Relaxed surfaces of Hg2CdZnTe4 (I-42m)

Miller indices refer to the conventional cell with roughly a = 6.4 Å, c = 12.8 Å. A slab's termination, or an adsorbate's site, needn't be the most stable one. Unless it was free, the lattice is the bulk crystal's, which may come from another functional.

A (001) slab (2 Cd, 4 Hg, 8 Te and 2 Zn atoms), relaxed in r2SCAN+rVV10:
16
Lattice="6.4194 0 0 0 6.4194 0 0 0 27.1469" pbc="T T F"
Hg 0 3.21 8.589
Te 1.942 1.439 8.777
Te 4.477 4.98 8.777
Cd 0 0 10.373
Zn 3.21 3.21 10.366
Te 4.82 1.77 11.915
Te 1.599 4.65 11.915
Hg 3.21 0 13.337
Hg 0 3.21 13.81
Te 1.611 1.44 15.231
Te 4.809 4.98 15.231
Zn 0 0 16.78
Cd 3.21 3.21 16.774
Te 5.152 1.77 18.37
Te 1.268 4.649 18.37
Hg 3.21 0 18.558

A (001) slab (2 Cd, 4 Hg, 8 Te and 2 Zn atoms), relaxed in r2SCAN+rVV10 with the first 8 atoms held:
16
Lattice="6.4194 0 0 0 6.4194 0 0 0 25.6258" pbc="T T F"
Hg 3.21 0 10.382
Hg 0 3.21 10.382
Te 1.526 1.526 12.052
Te 4.893 4.893 12.052
Zn 0 0 13.573
Cd 3.21 3.21 13.573
Te 4.893 1.526 15.095
Te 1.526 4.893 15.095
Cd 0 0 5.474
Te 4.944 1.475 8.628
Zn 3.21 3.21 8.613
Te 1.475 4.944 8.628
Hg 3.21 0 16.801
Hg 0 3.21 16.801
Te 2.223 2.223 18.408
Te 4.196 4.196 18.408

A (110) slab (3 Cd, 6 Hg, 12 Te and 3 Zn atoms), relaxed in r2SCAN+rVV10 with the first 8 atoms held:
24
Lattice="7.8328 0 0 -2.5717 7.3986 0 0 0 25.8393" pbc="T T F"
Te 6.593 0.881 11.729
Hg 3.916 0 11.84
Hg -1.286 3.699 11.84
Te 1.391 4.581 11.952
Cd 0 0 14.11
Te 2.619 1.059 14.11
Zn 2.631 3.699 14.11
Te 5.121 4.577 14.11
Te 1.469 4.525 7.006
Te 6.722 0.79 7.219
Hg -0.91 3.46 7.899
Hg 1.694 7.122 7.899
Zn 7.777 0.04 9.49
Cd 2.554 3.754 9.481
Te 2.451 0.919 9.604
Te 5.198 4.782 9.604
Te 1.327 4.626 16.207
Hg 3.812 0.063 16.512
Te 6.542 0.918 16.451
Hg 6.453 3.778 16.512
Cd 2.992 3.442 18.085
Zn -2.228 7.154 18.081
Te 2.567 0.811 18.906
Te 5.338 4.708 18.906

A (102) slab (5 Cd, 10 Hg, 20 Te and 5 Zn atoms), relaxed in r2SCAN+rVV10:
40
Lattice="6.4194 0 0 0 18.1061 0 0 0 23.6498" pbc="T T F"
Te 4.826 9.059 6.96
Te 4.823 13.735 7.096
Te 4.748 17.945 7.071
Te 5.007 4.497 7.201
Hg 3.595 11.379 7.841
Hg 3.59 2.221 7.873
Cd 3.559 6.765 7.876
Zn 3.552 15.819 7.925
Hg 6.163 9.05 9.41
Hg 6.214 18.095 9.444
Zn 6.304 4.496 9.476
Cd 6.296 13.567 9.492
Te 1.557 15.847 9.543
Te 1.408 2.327 9.58
Te 1.368 6.694 9.559
Te 1.526 11.271 9.681
Te 4.825 4.487 11.707
Cd 3.111 2.225 11.825
Hg 3.136 6.753 11.762
Te 4.648 9.142 11.823
Zn 3.063 11.278 11.825
Te 4.648 13.414 11.827
Hg 3.136 15.803 11.888
Te 4.825 18.07 11.943
Te 1.526 11.285 13.969
Te 1.408 2.123 14.07
Te 1.557 6.709 14.107
Te 1.368 15.862 14.091
Hg 6.214 4.461 14.206
Cd 6.296 8.99 14.158
Hg 6.163 13.507 14.24
Zn 6.304 18.06 14.174
Zn 3.552 6.737 15.725
Hg 3.59 2.229 15.777
Hg 3.595 11.177 15.809
Cd 3.559 15.791 15.774
Te 5.007 18.059 16.449
Te 4.748 4.612 16.579
Te 4.823 8.822 16.554
Te 4.826 13.497 16.69
